Relaxed structures: Fm-3m LiF(100) on P42/mnm GeO2(110)

7 cells of LiF(100) on 3 of GeO2(110), with [011] along [001]; the film is strained by +2.5% and −4.9% in the plane and +0.9% along its normal. The learned potential PET-MAD placed the film on the substrate, for up to three pairs of terminations. DFT then relaxed up to 6 Å on each side of the interface, with the rest of the substrate held and the rest of the film rigid, and the same atoms of each slab alone.

The interface (63 F, 36 Ge, 63 Li and 72 O atoms), relaxed in r2SCAN+rVV10:
234
Lattice="2.8753 0 0 0 18.6658 0 0 0 50.4" pbc="T T F"
O 2.872 0.003 7.063
O 2.872 6.225 7.063
O 2.872 12.447 7.063
Ge 1.435 6.22 8.137
Ge 1.435 12.442 8.137
Ge 1.435 18.664 8.137
O 1.437 1.957 8.161
O 1.436 4.259 8.152
O 1.437 8.179 8.161
O 1.436 10.481 8.152
O 1.437 14.401 8.161
O 1.436 16.703 8.152
Ge 2.874 3.109 8.447
Ge 2.874 9.331 8.447
Ge 2.874 15.553 8.447
O 0 6.217 9.503
O 0 12.439 9.503
O 0 18.66 9.503
O 2.875 3.111 10.244
O 2.875 9.333 10.244
O 2.875 15.555 10.244
Ge 2.875 -0.001 11.375
O 1.437 1.223 11.428
O 1.438 4.997 11.433
Ge 2.875 6.221 11.375
O 1.437 7.445 11.428
O 1.438 11.219 11.433
Ge 2.875 12.443 11.375
O 1.437 13.667 11.428
O 1.438 17.441 11.433
Ge 1.437 3.11 11.484
Ge 1.437 9.332 11.484
Ge 1.437 15.553 11.484
O 0 3.111 12.64
O 0 9.333 12.64
O 0 15.555 12.64
O 0 0 13.331
O 0 6.222 13.331
O 0 12.444 13.331
Ge 1.438 0 14.541
O 1.438 1.901 14.541
Ge 0 3.111 14.541
O 1.438 4.321 14.541
Ge 1.438 6.222 14.541
O 1.438 8.123 14.541
Ge 0 9.333 14.541
O 1.438 10.543 14.541
Ge 1.438 12.444 14.541
O 1.438 14.345 14.541
Ge 0 15.555 14.541
O 1.438 16.765 14.541
O 0 0 15.751
O 0 6.222 15.751
O 0 12.444 15.751
O 0 3.111 16.442
O 0 9.333 16.442
O 0 15.555 16.442
Ge 0 0 17.652
O 1.438 1.21 17.652
Ge 1.438 3.111 17.652
O 1.438 5.012 17.652
Ge 0 6.222 17.652
O 1.438 7.432 17.652
Ge 1.438 9.333 17.652
O 1.438 11.234 17.652
Ge 0 12.444 17.652
O 1.438 13.654 17.652
Ge 1.438 15.555 17.652
O 1.438 17.456 17.652
O 0 3.111 18.862
O 0 9.333 18.862
O 0 15.555 18.862
O 0 0 19.553
O 0 6.222 19.553
O 0 12.444 19.553
Ge 1.438 -0.001 20.714
Ge 1.437 6.222 20.721
Ge 1.437 12.443 20.715
O 1.437 1.888 20.761
Ge 2.874 3.109 20.817
O 1.437 4.332 20.761
O 1.436 8.111 20.759
Ge 2.874 9.333 20.817
O 1.436 10.554 20.76
O 1.436 14.333 20.764
Ge 2.874 15.554 20.82
O 1.436 16.775 20.765
O 2.874 12.455 21.948
O 0 18.651 21.947
O 2.875 6.22 21.963
O 2.868 3.131 22.685
O 0.002 9.316 22.686
O 2.873 15.555 22.693
Ge 0.004 0 23.75
Ge 2.875 6.222 23.776
Ge 0.001 12.442 23.751
O 1.443 1.158 23.979
Ge 1.43 3.105 24.04
O 1.437 5.061 24.027
O 1.437 7.382 24.026
Ge 1.438 9.338 24.04
O 1.439 11.285 23.98
O 1.439 13.596 24.032
O 1.442 17.512 24.031
Ge 1.434 15.554 24.052
O 2.867 3.08 25.109
O 0 9.367 25.108
O 2.871 15.553 25.116
F 1.427 6.226 26.984
F 1.43 0.886 27.075
Li 2.867 2.285 27.136
Li 2.868 10.165 27.136
F 1.431 11.566 27.073
Li 2.867 15.558 27.168
Li 2.867 4.863 27.299
Li 2.867 7.588 27.299
F 1.431 14.195 27.268
F 1.431 16.923 27.267
F 1.431 3.592 27.364
F 1.431 8.861 27.364
Li 2.867 12.9 27.359
Li 2.867 18.217 27.359
Li 1.429 14.245 29.245
Li 1.428 16.872 29.245
Li 1.429 0.919 29.254
F 2.867 2.213 29.26
Li 1.428 3.545 29.258
F 2.867 4.927 29.264
Li 1.429 6.226 29.314
F 2.867 7.526 29.264
Li 1.429 8.907 29.258
F 2.868 10.24 29.259
Li 1.429 11.533 29.254
F 2.868 12.871 29.257
F 2.867 15.559 29.27
F 2.867 18.247 29.257
F 1.429 0.896 31.27
Li 2.865 2.22 31.267
F 1.429 3.563 31.264
Li 2.865 4.888 31.279
F 1.429 6.226 31.281
Li 2.866 7.564 31.279
F 1.429 8.89 31.264
Li 2.866 10.233 31.267
F 1.429 11.557 31.27
Li 2.866 12.893 31.267
F 1.429 14.223 31.264
Li 2.865 15.559 31.264
F 1.429 16.896 31.264
Li 2.865 18.225 31.267
Li 1.428 0.894 33.272
F 2.866 2.227 33.272
Li 1.428 3.56 33.272
F 2.866 4.894 33.272
Li 1.428 6.227 33.272
F 2.866 7.56 33.272
Li 1.428 8.893 33.272
F 2.866 10.227 33.272
Li 1.428 11.56 33.272
F 2.866 12.893 33.272
Li 1.428 14.226 33.272
F 2.866 15.56 33.272
Li 1.428 16.893 33.272
F 2.866 18.226 33.272
F 1.428 0.894 35.273
Li 2.866 2.227 35.273
F 1.428 3.56 35.273
Li 2.866 4.894 35.273
F 1.428 6.227 35.273
Li 2.866 7.56 35.273
F 1.428 8.893 35.273
Li 2.866 10.227 35.273
F 1.428 11.56 35.273
Li 2.866 12.893 35.273
F 1.428 14.226 35.273
Li 2.866 15.56 35.273
F 1.428 16.893 35.273
Li 2.866 18.226 35.273
Li 1.428 0.894 37.273
F 2.866 2.227 37.273
Li 1.428 3.56 37.273
F 2.866 4.894 37.273
Li 1.428 6.227 37.273
F 2.866 7.56 37.273
Li 1.428 8.893 37.273
F 2.866 10.227 37.273
Li 1.428 11.56 37.273
F 2.866 12.893 37.273
Li 1.428 14.226 37.273
F 2.866 15.56 37.273
Li 1.428 16.893 37.273
F 2.866 18.226 37.273
F 1.428 0.894 39.273
Li 2.866 2.227 39.273
F 1.428 3.56 39.273
Li 2.866 4.894 39.273
F 1.428 6.227 39.273
Li 2.866 7.56 39.273
F 1.428 8.893 39.273
Li 2.866 10.227 39.273
F 1.428 11.56 39.273
Li 2.866 12.893 39.273
F 1.428 14.226 39.273
Li 2.866 15.56 39.273
F 1.428 16.893 39.273
Li 2.866 18.226 39.273
Li 1.431 0.895 41.282
F 2.868 2.227 41.275
Li 1.431 3.561 41.282
F 2.868 4.893 41.275
Li 1.431 6.228 41.282
F 2.868 7.56 41.275
Li 1.431 8.894 41.282
F 2.868 10.226 41.275
Li 1.431 11.561 41.282
F 2.868 12.893 41.275
Li 1.431 14.227 41.282
F 2.868 15.559 41.275
Li 1.431 16.894 41.282
F 2.868 18.226 41.275
Li 2.867 2.224 43.228
Li 2.867 4.891 43.228
Li 2.867 7.558 43.228
Li 2.867 10.224 43.228
Li 2.867 12.89 43.228
Li 2.867 15.557 43.228
Li 2.867 18.224 43.228
F 1.433 0.894 43.31
F 1.433 3.56 43.31
F 1.433 6.227 43.31
F 1.433 8.893 43.31
F 1.433 11.56 43.31
F 1.433 14.226 43.31
F 1.433 16.893 43.31

The strained slab of Fm-3m LiF(100) alone (63 F and 63 Li atoms), relaxed in r2SCAN+rVV10:
126
Lattice="2.8753 0 0 0 18.6658 0 0 0 30.24" pbc="T T F"
F 1.427 0.893 7.095
F 1.426 3.56 7.095
F 1.427 6.226 7.095
F 1.426 8.893 7.096
F 1.427 11.559 7.096
F 1.427 14.226 7.095
F 1.427 16.893 7.094
Li 2.863 2.226 7.155
Li 2.863 4.892 7.155
Li 2.863 7.558 7.156
Li 2.863 10.225 7.156
Li 2.864 12.892 7.156
Li 2.864 15.559 7.154
Li 2.863 18.225 7.154
Li 1.425 0.893 9.106
F 2.864 2.227 9.119
Li 1.425 3.56 9.107
F 2.864 4.893 9.119
Li 1.426 6.227 9.109
F 2.863 7.56 9.119
Li 1.425 8.893 9.106
F 2.864 10.226 9.12
Li 1.425 11.56 9.109
F 2.864 12.894 9.119
Li 1.426 14.226 9.107
F 2.864 15.56 9.119
Li 1.425 16.893 9.108
F 2.864 18.226 9.119
F 1.425 0.894 11.12
Li 2.862 2.227 11.119
F 1.425 3.561 11.12
Li 2.861 4.893 11.12
F 1.425 6.228 11.119
Li 2.86 7.561 11.119
F 1.425 8.894 11.12
Li 2.862 10.227 11.119
F 1.426 11.561 11.119
Li 2.862 12.894 11.119
F 1.426 14.228 11.12
Li 2.862 15.561 11.12
F 1.426 16.894 11.12
Li 2.862 18.227 11.12
Li 1.424 0.896 13.122
F 2.862 2.229 13.122
Li 1.424 3.562 13.122
F 2.862 4.895 13.122
Li 1.424 6.229 13.122
F 2.862 7.562 13.122
Li 1.424 8.895 13.122
F 2.862 10.229 13.122
Li 1.424 11.562 13.122
F 2.862 12.895 13.122
Li 1.424 14.228 13.122
F 2.862 15.562 13.122
Li 1.424 16.895 13.122
F 2.862 18.228 13.122
F 1.424 0.896 15.122
Li 2.862 2.229 15.122
F 1.424 3.562 15.122
Li 2.862 4.895 15.122
F 1.424 6.229 15.122
Li 2.862 7.562 15.122
F 1.424 8.895 15.122
Li 2.862 10.229 15.122
F 1.424 11.562 15.122
Li 2.862 12.895 15.122
F 1.424 14.228 15.122
Li 2.862 15.562 15.122
F 1.424 16.895 15.122
Li 2.862 18.228 15.122
Li 1.424 0.896 17.122
F 2.862 2.229 17.122
Li 1.424 3.562 17.122
F 2.862 4.895 17.122
Li 1.424 6.229 17.122
F 2.862 7.562 17.122
Li 1.424 8.895 17.122
F 2.862 10.229 17.122
Li 1.424 11.562 17.122
F 2.862 12.895 17.122
Li 1.424 14.228 17.122
F 2.862 15.562 17.122
Li 1.424 16.895 17.122
F 2.862 18.228 17.122
F 1.424 0.896 19.123
Li 2.862 2.229 19.123
F 1.424 3.562 19.123
Li 2.862 4.895 19.123
F 1.424 6.229 19.123
Li 2.862 7.562 19.123
F 1.424 8.895 19.123
Li 2.862 10.229 19.123
F 1.424 11.562 19.123
Li 2.862 12.895 19.123
F 1.424 14.228 19.123
Li 2.862 15.562 19.123
F 1.424 16.895 19.123
Li 2.862 18.228 19.123
Li 1.427 0.897 21.131
F 2.864 2.229 21.124
Li 1.427 3.563 21.131
F 2.864 4.895 21.124
Li 1.427 6.23 21.131
F 2.864 7.562 21.124
Li 1.427 8.896 21.131
F 2.864 10.228 21.124
Li 1.427 11.563 21.131
F 2.864 12.895 21.124
Li 1.427 14.229 21.131
F 2.864 15.561 21.124
Li 1.427 16.896 21.131
F 2.864 18.228 21.124
Li 2.863 2.226 23.077
Li 2.863 4.893 23.077
Li 2.863 7.559 23.077
Li 2.863 10.226 23.077
Li 2.863 12.892 23.077
Li 2.863 15.559 23.077
Li 2.863 18.226 23.077
F 1.429 0.895 23.159
F 1.429 3.562 23.159
F 1.429 6.229 23.159
F 1.429 8.895 23.159
F 1.429 11.562 23.159
F 1.429 14.228 23.159
F 1.429 16.895 23.159
